Relaxed structures from a DFT study of As on Ge's site next to C on Ge's site in Ge (Fd-3m); at the measured lattice

They can include metastable forms, forms that only their symmetry keeps from distorting, and reference structures, such as a clean host or a free molecule. Many lattices were held, and may come from another functional. Learned potentials proposed many of the starting structures, and made any amorphous part.

A supercell with the defect (1 As, 1 C and 214 Ge atoms, charge -1), relaxed in r2SCAN:
216
Lattice="-16.9712 0.0001 0 -0.0001 16.9732 0 0 0 -16.9735" pbc="T T T"
Ge -4.845 12.032 -16.388
Ge -2.122 14.74 -16.391
Ge -16.272 0.697 -16.272
Ge -10.608 0.692 -16.275
Ge -4.947 0.693 -16.278
Ge -13.427 3.517 -16.266
Ge -7.762 3.536 -16.274
Ge -2.121 3.532 -16.271
Ge -10.587 6.357 -16.266
Ge -4.924 6.394 -16.278
Ge -7.768 9.202 -16.275
Ge -2.021 9.179 -16.251
Ge -10.602 12.023 -16.271
Ge -13.463 14.826 -16.275
Ge -7.767 14.849 -16.28
Ge -16.246 6.336 -16.249
Ge -13.4 9.173 -16.245
Ge -16.239 11.918 -16.238
Ge -12.013 2.105 -14.851
Ge -6.348 2.116 -14.861
Ge -0.708 2.113 -14.858
Ge -9.173 4.945 -14.851
Ge -3.527 4.96 -14.861
Ge -6.353 7.788 -14.86
Ge -9.18 10.612 -14.859
Ge -3.496 10.607 -14.901
Ge -12.029 13.428 -14.86
Ge -6.296 13.427 -14.927
Ge -0.699 13.396 -14.897
Ge -3.519 16.194 -14.929
Ge -14.856 16.255 -14.859
Ge -9.186 16.252 -14.862
Ge -14.836 4.926 -14.841
Ge -0.668 7.749 -14.821
Ge -11.99 7.765 -14.837
Ge -14.81 10.568 -14.818
Ge -7.778 0.705 -13.452
Ge -2.129 0.666 -13.48
Ge -4.924 9.206 -13.466
Ge -7.742 12.031 -13.477
Ge -2.117 12.015 -13.453
Ge -16.276 14.826 -13.465
Ge -4.943 14.844 -13.46
Ge -13.437 0.69 -13.437
Ge -16.264 3.517 -13.429
Ge -10.6 3.529 -13.44
Ge -4.941 3.538 -13.448
Ge -13.426 6.354 -13.427
Ge -7.761 6.366 -13.438
Ge -2.113 6.353 -13.425
Ge -16.246 9.176 -13.408
Ge -10.587 9.194 -13.429
Ge -13.423 12.012 -13.421
Ge -10.611 14.842 -13.448
Ge -14.848 2.106 -12.016
Ge -9.187 2.117 -12.026
Ge -3.527 2.109 -12.047
Ge -12.012 4.942 -12.014
Ge -0.7 4.94 -12.013
Ge -6.347 4.952 -12.025
Ge -14.836 7.768 -11.998
Ge -9.173 7.779 -12.017
Ge -3.527 7.789 -12.032
Ge -12.007 10.604 -12.014
Ge -6.347 10.611 -12.043
Ge -0.705 10.608 -12.025
Ge -14.859 13.429 -12.032
Ge -9.181 13.431 -12.045
Ge -3.531 13.433 -12.04
Ge -12.021 16.252 -12.022
Ge -6.361 16.263 -12.044
Ge -0.709 16.252 -12.043
Ge -16.275 0.692 -10.609
Ge -10.612 0.704 -10.611
Ge -4.954 0.71 -10.627
Ge -13.438 3.527 -10.599
Ge -7.777 3.541 -10.613
Ge -2.126 3.533 -10.605
Ge -16.264 6.357 -10.589
Ge -10.601 6.367 -10.602
Ge -4.941 6.376 -10.61
Ge -13.427 9.194 -10.59
Ge -7.762 9.201 -10.608
Ge -2.122 9.198 -10.604
Ge -16.272 12.021 -10.602
Ge -10.608 12.025 -10.603
Ge -4.947 12.025 -10.616
Ge -13.45 14.842 -10.61
Ge -2.126 14.846 -10.616
Ge -7.783 14.853 -10.626
Ge -12.024 2.115 -9.187
Ge -6.361 2.13 -9.202
Ge -0.712 2.122 -9.194
Ge -14.848 4.944 -9.178
Ge -9.187 4.954 -9.189
Ge -3.527 4.975 -9.181
Ge -12.013 7.779 -9.177
Ge -6.348 7.788 -9.188
Ge -0.708 7.786 -9.185
Ge -14.855 10.61 -9.184
Ge -9.192 10.613 -9.198
Ge -3.534 10.618 -9.19
Ge -12.046 13.431 -9.182
Ge -6.372 13.442 -9.21
Ge -0.717 13.437 -9.189
Ge -14.861 16.253 -9.188
Ge -9.199 16.263 -9.2
Ge -3.541 16.273 -9.211
Ge -13.453 0.704 -7.776
Ge -7.788 0.715 -7.787
Ge -2.136 0.713 -7.785
Ge -16.275 3.536 -7.764
Ge -10.612 3.539 -7.776
Ge -4.954 3.554 -7.783
Ge -13.437 6.365 -7.762
Ge -7.778 6.38 -7.778
Ge -16.272 9.199 -7.769
Ge -10.608 9.203 -7.764
Ge -4.947 9.205 -7.765
Ge -7.79 12.031 -7.786
Ge -2.134 12.032 -7.765
Ge -16.279 14.846 -7.764
Ge -10.628 14.853 -7.782
Ge -4.961 14.861 -7.798
Ge -2.129 6.408 -7.739
Ge -13.481 12.029 -7.738
Ge -14.861 2.116 -6.352
Ge -9.199 2.128 -6.362
Ge -3.541 2.139 -6.372
Ge -12.021 4.95 -6.351
Ge -6.361 4.972 -6.362
Ge -0.709 4.971 -6.351
Ge -14.856 7.787 -6.354
Ge -9.186 7.79 -6.351
Ge -12.039 10.611 -6.35
Ge -6.371 10.627 -6.376
Ge -0.711 10.613 -6.356
Ge -9.21 13.443 -6.373
Ge -3.56 13.461 -6.373
Ge -12.045 16.262 -6.361
Ge -6.373 16.276 -6.375
Ge -0.727 16.271 -6.37
Ge -3.519 7.857 -6.292
Ge -14.928 13.419 -6.293
Ge -10.628 0.71 -4.952
Ge -4.961 0.726 -4.96
Ge -7.783 3.553 -4.952
Ge -4.962 12.038 -4.958
Ge -7.802 14.863 -4.962
Ge -2.14 14.857 -4.956
Ge -16.279 0.692 -4.945
Ge -13.45 3.538 -4.941
Ge -2.126 3.544 -4.945
Ge -16.276 6.393 -4.925
Ge -10.611 6.375 -4.941
Ge -4.944 6.388 -4.943
Ge -13.463 9.203 -4.925
Ge -7.767 9.207 -4.948
Ge -10.617 12.025 -4.945
Ge -13.465 14.842 -4.941
Ge -2.122 9.318 -4.839
Ge -16.391 12.021 -4.839
Ge -6.372 13.466 -3.564
Ge -3.56 16.274 -3.56
Ge -12.046 2.11 -3.53
Ge -6.372 2.138 -3.541
Ge -0.717 2.116 -3.536
Ge -14.859 4.96 -3.527
Ge -9.181 4.973 -3.53
Ge -3.531 4.967 -3.532
Ge -12.029 7.788 -3.527
Ge -0.699 7.825 -3.495
Ge -6.296 7.854 -3.525
Ge -14.894 10.601 -3.498
Ge -9.186 10.619 -3.537
Ge -12.038 13.433 -3.532
Ge -14.928 16.194 -3.518
Ge -9.21 16.274 -3.542
Ge -3.418 10.935 -3.418
Ge -1.034 13.313 -3.412
C -2.538 12.425 -2.524
Ge -13.481 0.666 -2.128
Ge -7.79 0.714 -2.13
Ge -2.134 0.693 -2.131
Ge -16.272 3.53 -2.12
Ge -10.608 3.531 -2.124
Ge -4.947 3.543 -2.124
Ge -13.423 6.349 -2.111
Ge -7.742 6.405 -2.13
Ge -2.117 6.38 -2.115
Ge -10.602 9.199 -2.122
Ge -4.845 9.316 -2.131
Ge -13.453 12.016 -2.115
Ge -7.764 12.034 -2.133
Ge -16.391 14.74 -2.119
Ge -10.617 14.846 -2.123
Ge -4.962 14.859 -2.137
Ge -16.239 9.166 -2.017
Ge -3.418 13.319 -1.034
As -0.761 10.685 -0.783
Ge -14.855 2.112 -0.709
Ge -9.192 2.126 -0.712
Ge -3.534 2.118 -0.716
Ge -12.007 4.941 -0.703
Ge -6.347 4.971 -0.71
Ge -0.705 4.953 -0.707
Ge -14.809 7.746 -0.667
Ge -9.18 7.787 -0.711
Ge -3.496 7.829 -0.706
Ge -12.02 10.608 -0.707
Ge -6.351 10.615 -0.714
Ge -14.894 13.399 -0.699
Ge -9.186 13.438 -0.718
Ge -12.039 16.252 -0.71
Ge -6.371 16.277 -0.726
Ge -0.712 16.257 -0.712
